Relaxed structures from a DFT study of the reaction Y* + SiF4(g) → [1 Si in Y's place, with 1 F adsorbed]* + YF3(g) at a top Y atom (originally bonded to 5 O) on bare bixbyite Y2O3(111)

They can include metastable forms and reference structures, such as a clean host or a free molecule. Learned potentials proposed many of the starting structures, and made any amorphous part.

A slab (FO72SiY47), relaxed in r2SCAN+rVV10 with the first 40 atoms held:
121
Lattice="14.9658 0 0 -7.4829 12.9608 0 0 0 27.5" pbc="T T F"
O -0.028 6.558 6
O -1.793 9.699 6
O 1.81 9.658 6
O 3.585 6.307 6.317
O -3.818 6.697 6.316
O 0.222 12.912 6.317
O 9.199 3.11 6.449
O 7.665 6.412 6.45
O 10.955 0.029 6.457
O 5.573 3.434 6.451
O 2.027 3.454 6.459
O 9.457 9.473 6.458
Y -0.003 8.639 6.75
Y 7.278 2.026 6.811
Y 9.565 5.29 6.811
Y 5.596 5.64 6.811
Y -1.866 5.791 6.893
Y 3.394 8.45 6.894
Y -1.538 11.675 6.894
Y 11.103 2.109 7.04
Y 3.754 2.286 7.041
Y 1.62 5.534 7.039
Y 7.582 8.562 7.041
Y -3.504 8.785 7.039
Y 1.873 11.597 7.039
Y 0.318 2.337 7.259
Y -5.621 11.512 7.259
Y 5.294 12.068 7.259
O 1.976 0.774 7.368
O 13.301 1.325 7.368
O 7.161 10.857 7.368
O 5.379 0.816 7.641
O 11.563 4.25 7.64
O 5.496 7.889 7.642
O -0.355 4.382 7.806
O 3.86 10.463 7.805
O -3.515 11.071 7.805
O -1.696 7.598 8.076
O 1.743 7.694 8.076
O -0.058 10.624 8.076
O 7.569 2.305 8.974
O 5.7 5.276 8.977
O 9.217 5.385 9.005
O 10.986 1.919 9.211
O 3.621 2.479 9.207
O 7.824 8.56 9.225
O 2.003 5.137 9.343
O 2.029 12.139 9.294
O 0.275 2.102 9.436
O -4.04 8.648 9.395
O 5.515 12.167 9.439
O -5.8 11.658 9.451
Y 5.564 1.335 9.795
Y 13.129 1.416 9.814
Y 11.026 4.159 9.8
Y 5.814 7.458 9.837
Y 7.176 10.663 9.837
Y 2.122 0.9 9.89
Y 0.005 4.335 9.999
Y 7.459 4.321 10.007
Y -3.74 10.802 10.029
Y 3.742 10.818 10.008
Y 9.119 1.139 10.193
Y 3.939 4.487 10.191
Y 1.826 7.253 10.21
Y -2.093 7.75 10.232
Y 0.312 10.941 10.192
Y 9.39 7.293 10.251
O -2.017 3.518 10.631
O 1.986 9.495 10.563
O -1.674 9.947 10.619
O -0.28 6.495 10.651
O 5.445 9.47 10.665
O -3.451 12.954 10.696
O 7.118 0.076 10.792
O 11.356 6.144 10.821
O 3.934 6.713 10.861
O 5.789 3.215 11.037
O 7.393 6.353 11.064
O 9.287 3.339 11.171
O 13.124 0.993 11.968
O 1.709 1.119 12.028
O 7.532 10.972 11.969
O 9.505 0.327 12.163
O 0.277 4.164 12.179
O 3.704 11.104 12.23
O 3.48 4.285 12.301
O -3.97 10.525 12.254
O 1.62 7.449 12.519
O 9.586 7.727 12.479
O -1.963 7.836 12.706
O 0.317 10.774 12.672
Y 2.198 9.558 12.755
Y -1.853 10.102 12.793
Y 7.49 0.087 12.925
Y -1.655 3.135 12.9
Si 9.351 3.274 12.872
Y -0.178 6.211 12.893
Y 11.278 6.316 12.968
Y 5.587 9.982 13.004
Y -3.985 12.876 13.01
Y 11.481 0.171 13.079
Y 3.63 6.439 13.113
Y 5.396 3.407 13.155
Y 7.619 6.576 13.207
Y 9.018 9.928 13.151
Y -0.019 0.034 13.28
O 7.922 2.512 13.299
O 10.81 2.59 13.26
Y 1.846 2.999 13.298
O 9.345 4.892 13.307
O -1.926 12.209 13.512
O -2.005 5.151 13.611
O 5.697 5.528 13.599
O 3.983 8.56 13.567
O 7.258 8.647 13.693
O 3.87 1.995 13.771
O -0.079 2.109 14.022
O -5.711 11.913 14.029
O 5.626 11.975 14.012
F 1.788 5.307 14.205

A slab (FO72SiY47), relaxed in r2SCAN+rVV10 with the first 40 atoms held:
121
Lattice="14.9658 0 0 -7.4829 12.9608 0 0 0 27.5" pbc="T T F"
O -0.028 6.558 6
O -1.793 9.699 6
O 1.81 9.658 6
O 3.585 6.307 6.317
O -3.818 6.697 6.316
O 0.222 12.912 6.317
O 9.199 3.11 6.449
O 7.665 6.412 6.45
O 10.955 0.029 6.457
O 5.573 3.434 6.451
O 2.027 3.454 6.459
O 9.457 9.473 6.458
Y -0.003 8.639 6.75
Y 7.278 2.026 6.811
Y 9.565 5.29 6.811
Y 5.596 5.64 6.811
Y -1.866 5.791 6.893
Y 3.394 8.45 6.894
Y -1.538 11.675 6.894
Y 11.103 2.109 7.04
Y 3.754 2.286 7.041
Y 1.62 5.534 7.039
Y 7.582 8.562 7.041
Y -3.504 8.785 7.039
Y 1.873 11.597 7.039
Y 0.318 2.337 7.259
Y -5.621 11.512 7.259
Y 5.294 12.068 7.259
O 1.976 0.774 7.368
O 13.301 1.325 7.368
O 7.161 10.857 7.368
O 5.379 0.816 7.641
O 11.563 4.25 7.64
O 5.496 7.889 7.642
O -0.355 4.382 7.806
O 3.86 10.463 7.805
O -3.515 11.071 7.805
O -1.696 7.598 8.076
O 1.743 7.694 8.076
O -0.058 10.624 8.076
O 7.524 2.345 8.963
O 5.676 5.273 8.987
O 9.209 5.382 9.002
O 11.006 1.934 9.203
O 3.62 2.488 9.216
O 7.828 8.563 9.214
O 2.031 12.112 9.263
O 2.007 5.14 9.367
O -4.057 8.651 9.375
O -5.804 11.652 9.438
O 5.517 12.167 9.445
O 0.271 2.108 9.452
Y 2.128 0.883 9.839
Y 5.59 1.314 9.824
Y 11.03 4.156 9.801
Y 5.838 7.473 9.807
Y 7.17 10.668 9.829
Y 13.11 1.398 9.886
Y 0.01 4.326 10.012
Y 7.452 4.326 10.017
Y -3.744 10.807 10.018
Y 3.732 10.827 10.029
Y 9.104 1.141 10.11
Y 3.937 4.476 10.222
Y 1.834 7.263 10.212
Y 9.385 7.292 10.235
Y -2.128 7.78 10.201
Y 0.314 10.944 10.205
O -0.282 6.538 10.61
O 2.006 9.458 10.63
O -1.697 9.956 10.583
O -2.003 3.534 10.671
O 5.453 9.468 10.655
O -3.46 12.948 10.678
O 7.15 0.063 10.797
O 11.351 6.147 10.808
O 3.961 6.736 10.831
O 5.753 3.234 11.06
O 7.393 6.371 11.06
O 9.283 3.361 11.157
O 9.597 0.393 11.977
O 13.079 1.005 12.042
O 1.7 1.076 11.974
O 7.537 10.985 11.958
O 0.32 4.246 12.24
O -3.965 10.544 12.248
O 3.706 11.08 12.238
O 3.437 4.367 12.41
O 9.594 7.745 12.459
O 0.302 10.693 12.573
O 1.664 7.326 12.7
O -1.999 7.855 12.656
Y -0.311 6.318 12.785
Y 2.213 9.596 12.842
Y -1.839 10.136 12.766
Y -1.684 3.126 12.934
Si 9.351 3.286 12.857
Y 11.238 6.304 12.953
Y 3.843 6.544 13.002
Y 5.61 10.015 12.997
Y -3.935 12.842 12.99
Y 0.248 12.949 13.046
Y 9.026 9.95 13.146
Y 11.327 0.109 13.229
Y 1.852 2.851 13.166
Y 5.445 3.375 13.182
Y 7.665 6.594 13.199
Y 14.897 0.018 13.28
O 7.927 2.533 13.293
O 10.807 2.634 13.276
O 9.345 4.917 13.285
O -1.853 12.231 13.474
O -2.023 5.18 13.614
O 5.768 5.515 13.592
O 4.033 8.596 13.589
O 3.874 1.977 13.722
O 7.276 8.657 13.689
O -0.045 2.113 14.012
O -5.7 11.931 14.011
O 5.639 11.951 14.028
F 1.968 12.296 14.404

A slab (FO72SiY47), relaxed in r2SCAN+rVV10 with the first 40 atoms held:
121
Lattice="14.9658 0 0 -7.4829 12.9608 0 0 0 27.5" pbc="T T F"
O -0.028 6.558 6
O -1.793 9.699 6
O 1.81 9.658 6
O 3.585 6.307 6.317
O -3.818 6.697 6.316
O 0.222 12.912 6.317
O 9.199 3.11 6.449
O 7.665 6.412 6.45
O 10.955 0.029 6.457
O 5.573 3.434 6.451
O 2.027 3.454 6.459
O 9.457 9.473 6.458
Y -0.003 8.639 6.75
Y 7.278 2.026 6.811
Y 9.565 5.29 6.811
Y 5.596 5.64 6.811
Y -1.866 5.791 6.893
Y 3.394 8.45 6.894
Y -1.538 11.675 6.894
Y 11.103 2.109 7.04
Y 3.754 2.286 7.041
Y 1.62 5.534 7.039
Y 7.582 8.562 7.041
Y -3.504 8.785 7.039
Y 1.873 11.597 7.039
Y 0.318 2.337 7.259
Y -5.621 11.512 7.259
Y 5.294 12.068 7.259
O 1.976 0.774 7.368
O 13.301 1.325 7.368
O 7.161 10.857 7.368
O 5.379 0.816 7.641
O 11.563 4.25 7.64
O 5.496 7.889 7.642
O -0.355 4.382 7.806
O 3.86 10.463 7.805
O -3.515 11.071 7.805
O -1.696 7.598 8.076
O 1.743 7.694 8.076
O -0.058 10.624 8.076
O 7.565 2.288 8.987
O 5.678 5.257 8.975
O 9.209 5.351 8.996
O 10.986 1.925 9.228
O 3.621 2.493 9.207
O 7.815 8.568 9.211
O 2.019 12.118 9.323
O 0.279 2.105 9.437
O 2.022 5.128 9.351
O -4.046 8.656 9.353
O -5.809 11.663 9.435
O 5.513 12.161 9.456
Y 2.128 0.878 9.829
Y 5.567 1.332 9.798
Y 13.12 1.414 9.829
Y 11.033 4.19 9.837
Y 5.846 7.466 9.804
Y 7.193 10.661 9.886
Y 0.019 4.321 9.998
Y 7.46 4.312 10.01
Y -3.74 10.804 10.014
Y 3.738 10.805 10.025
Y 9.118 1.128 10.221
Y 3.944 4.479 10.219
Y 1.837 7.238 10.195
Y 9.388 7.285 10.205
Y -2.119 7.77 10.2
Y 0.273 10.91 10.22
O -0.255 6.508 10.564
O 1.966 9.454 10.616
O 4.026 0.008 10.66
O -1.992 3.531 10.655
O 5.448 9.458 10.683
O -1.716 9.964 10.65
O 7.105 0.055 10.808
O 11.346 6.186 10.849
O 3.966 6.735 10.821
O 7.364 6.328 11.035
O 5.751 3.225 11.055
O 9.287 3.354 11.184
O 13.097 1.013 11.984
O 1.679 1.068 11.966
O 7.559 10.94 12.019
O 9.474 0.32 12.202
O 0.314 4.229 12.229
O -4.026 10.599 12.187
O 3.685 11.095 12.248
O 9.477 7.742 12.328
O 3.422 4.376 12.404
O -1.873 7.827 12.517
O 1.677 7.312 12.665
O 0.276 10.721 12.723
Y -0.3 6.303 12.752
Y 2.185 9.546 12.792
Y 7.46 0.007 12.941
Y -1.689 3.182 12.923
Si 9.349 3.322 12.891
Y -2.016 10.041 12.889
Y 3.851 6.547 12.994
Y 5.639 10 13.02
Y -3.992 12.835 12.972
Y 11.462 0.178 13.093
Y -3.698 6.589 13.068
Y 1.841 2.848 13.16
Y 5.435 3.399 13.178
Y 7.673 6.583 13.175
O 7.895 2.587 13.308
O 10.794 2.599 13.277
O 9.37 4.942 13.318
Y 9.141 9.85 13.293
Y 7.457 12.945 13.281
O -1.967 12.174 13.53
O -2.056 5.228 13.578
O 5.753 5.524 13.588
O 4.01 8.607 13.59
O 3.875 1.98 13.7
O 7.278 8.634 13.742
O -0.066 2.111 13.989
O -5.7 11.936 14.042
O 5.617 11.985 14.026
F -3.8 8.713 14.226

A slab (FO72SiY47), relaxed in r2SCAN+rVV10 with the first 40 atoms held:
121
Lattice="14.9658 0 0 -7.4829 12.9608 0 0 0 27.5" pbc="T T F"
O -0.028 6.558 6
O -1.793 9.699 6
O 1.81 9.658 6
O 3.585 6.307 6.317
O -3.818 6.697 6.316
O 0.222 12.912 6.317
O 9.199 3.11 6.449
O 7.665 6.412 6.45
O 10.955 0.029 6.457
O 5.573 3.434 6.451
O 2.027 3.454 6.459
O 9.457 9.473 6.458
Y -0.003 8.639 6.75
Y 7.278 2.026 6.811
Y 9.565 5.29 6.811
Y 5.596 5.64 6.811
Y -1.866 5.791 6.893
Y 3.394 8.45 6.894
Y -1.538 11.675 6.894
Y 11.103 2.109 7.04
Y 3.754 2.286 7.041
Y 1.62 5.534 7.039
Y 7.582 8.562 7.041
Y -3.504 8.785 7.039
Y 1.873 11.597 7.039
Y 0.318 2.337 7.259
Y -5.621 11.512 7.259
Y 5.294 12.068 7.259
O 1.976 0.774 7.368
O 13.301 1.325 7.368
O 7.161 10.857 7.368
O 5.379 0.816 7.641
O 11.563 4.25 7.64
O 5.496 7.889 7.642
O -0.355 4.382 7.806
O 3.86 10.463 7.805
O -3.515 11.071 7.805
O -1.696 7.598 8.076
O 1.743 7.694 8.076
O -0.058 10.624 8.076
O 7.542 2.301 8.978
O 5.681 5.262 8.988
O 9.198 5.324 8.988
O 11.002 1.908 9.208
O 3.619 2.497 9.212
O 7.812 8.577 9.202
O -4.044 8.665 9.338
O 2.028 12.103 9.291
O 0.286 2.117 9.44
O 2.011 5.136 9.367
O -5.805 11.657 9.441
O 5.508 12.165 9.447
Y 2.13 0.882 9.836
Y 5.565 1.34 9.796
Y 13.129 1.417 9.82
Y 11.026 4.176 9.82
Y 5.866 7.459 9.826
Y 7.177 10.666 9.848
Y 0.006 4.337 10.007
Y 7.464 4.327 10.047
Y -3.751 10.797 10.026
Y 3.74 10.8 10.014
Y 9.115 1.123 10.153
Y 3.945 4.489 10.225
Y 1.826 7.24 10.209
Y 9.381 7.284 10.178
Y -2.165 7.76 10.216
Y 0.306 10.924 10.194
O -1.991 3.528 10.649
O -0.295 6.54 10.605
O 1.976 9.45 10.607
O -1.69 9.96 10.613
O 5.448 9.468 10.671
O -3.459 12.955 10.671
O 7.109 0.059 10.777
O 11.333 6.156 10.821
O 3.965 6.746 10.826
O 5.744 3.228 11.07
O 9.293 3.26 11.12
O 7.401 6.343 11.071
O 13.128 1.019 11.974
O 1.7 1.095 11.972
O 7.532 11.007 11.975
O 9.499 0.327 12.127
O 0.313 4.264 12.24
O 9.542 7.875 12.223
O 3.674 11.103 12.232
O -3.96 10.568 12.261
O 3.447 4.403 12.424
O 1.66 7.319 12.676
O -2 7.889 12.678
O 0.321 10.763 12.679
Si 9.358 3.233 12.816
Y -0.353 6.34 12.783
Y 2.19 9.545 12.785
Y -1.862 10.129 12.791
Y 7.498 0.097 12.909
Y -1.667 3.18 12.911
Y 3.896 6.569 13.003
Y 5.602 10.035 12.996
Y -3.972 12.848 12.988
Y 11.465 0.196 13.06
Y 11.133 6.416 13.095
O 10.808 2.546 13.242
Y 1.856 2.876 13.164
Y 5.436 3.435 13.19
O 9.363 4.844 13.17
Y 9.027 9.906 13.17
Y 14.934 0.023 13.28
O 7.917 2.492 13.268
Y 7.797 6.65 13.293
O -1.916 12.232 13.514
O -2.075 5.202 13.57
O 5.808 5.558 13.598
O 4.003 8.631 13.601
O 3.879 2 13.713
O 7.232 8.696 13.658
O -0.047 2.133 13.994
O -5.708 11.944 14.016
O 5.612 12.014 14.014
F 9.714 7.11 14.672
